Relaxed structures from a DFT study of the aqueous cleavage of the Ti-N bond of Ti(OH)3-NH2 (a cluster model of the oxidised surface of a nitride of Ti) by HF2⁻; 3 further explicit waters

They can include metastable forms and fragments. Learned potentials proposed many of the starting structures.

The reactants' complex (2 F, 12 H, 1 N, 6 O and 1 Ti atoms, charge -1, singlet), relaxed in B3LYP-D4 in a continuum of water:
22
pbc="F F F"
O -0.282 -2.676 -0.162
Ti -1.102 -1.065 0.278
O -2.742 -1.202 0.306
O -0.543 0.87 0.842
N -0.654 -1.402 2.388
F -1.291 2.162 -1.252
F 1.918 1.139 0.526
O 1.918 -0.258 -1.661
O -0.76 -0.275 -1.64
O 1.185 3.19 -1.09
H -0.791 -3.483 -0.329
H -1.009 0.709 -1.643
H -0.893 1.505 0.146
H -0.933 -2.338 2.696
H 0.35 -1.318 2.573
H 1.554 2.502 -0.489
H 1.995 0.243 -0.799
H 2.244 -1.151 -1.472
H 0.477 0.984 0.789
H 0.231 -0.293 -1.786
H -1.125 -0.729 2.999
H 0.254 2.887 -1.22

The products' complex (2 F, 12 H, 1 N, 6 O and 1 Ti atoms, charge -1, singlet), relaxed in B3LYP-D4 in a continuum of water:
22
pbc="F F F"
O 3.401 -0.054 1.389
Ti 1.815 0.027 0.866
O 1.913 0.375 -1.083
O 1.199 1.885 1.028
N -0.7 0.425 -1.86
F 0.703 -0.289 2.426
F 1.342 -1.808 0.382
O -1.12 -2.109 -0.533
O -1.458 1.929 0.449
O -1.887 -0.564 1.702
H -1.047 -0.529 -1.665
H 2.407 -0.301 -1.571
H 1.67 2.515 0.463
H -0.929 0.706 -2.817
H 0.349 0.427 -1.69
H -0.975 -0.496 2.065
H -1.362 -3.034 -0.688
H -0.181 -2.119 -0.219
H -0.49 1.986 0.679
H -1.749 1.111 0.912
H -1.125 1.076 -1.165
H -1.777 -1.161 0.931

An intermediate (2 F, 12 H, 1 N, 6 O and 1 Ti atoms, charge -1, singlet), relaxed in B3LYP-D4 in a continuum of water:
22
pbc="F F F"
O -1.759 0.628 0.977
Ti -1.149 -1.235 0.149
O 0.271 -2.131 -0.728
O -2.53 -2.124 -0.017
N -1.281 0.044 -1.625
F -0.451 -1.564 1.89
F 0.076 2.26 1.103
O 2.474 -0.488 -0.453
O 1.602 0.319 2.095
O 1.14 1.857 -1.299
H -2.124 0.546 1.871
H 1.756 -1.135 -0.648
H 1.075 1.094 1.773
H -1.242 -0.503 -2.488
H -2.137 0.601 -1.657
H 0.754 2.084 -0.417
H -1.009 1.346 1.038
H 2.289 -0.224 0.478
H 1.685 1.061 -1.11
H 0.934 -0.392 2.176
H -0.486 0.703 -1.649
H 0.112 -2.746 -1.459

An intermediate (2 F, 12 H, 1 N, 6 O and 1 Ti atoms, charge -1, singlet), relaxed in B3LYP-D4 in a continuum of water:
22
pbc="F F F"
O 0.344 3.466 0.649
Ti 0.442 1.827 0.406
O 2.329 -1.461 0.497
O 0.613 1.5 -1.486
N -1.695 1.37 0.08
F 2.265 1.292 0.654
F 0.039 0.963 2.079
O -0.121 -1.732 1.857
O -1.52 -1.654 -0.554
O 0.807 -1.172 -1.868
H 2.429 -0.489 0.582
H 0.081 2.014 -2.111
H -2.003 -2.412 -0.913
H -2.102 1.878 -0.709
H -1.806 0.368 -0.122
H 1.416 -1.376 -1.122
H 0.732 -0.182 -1.829
H -0.109 -0.768 2.048
H 1.522 -1.656 1.028
H -0.709 -1.554 -1.122
H -2.267 1.578 0.902
H -0.687 -1.801 1.054
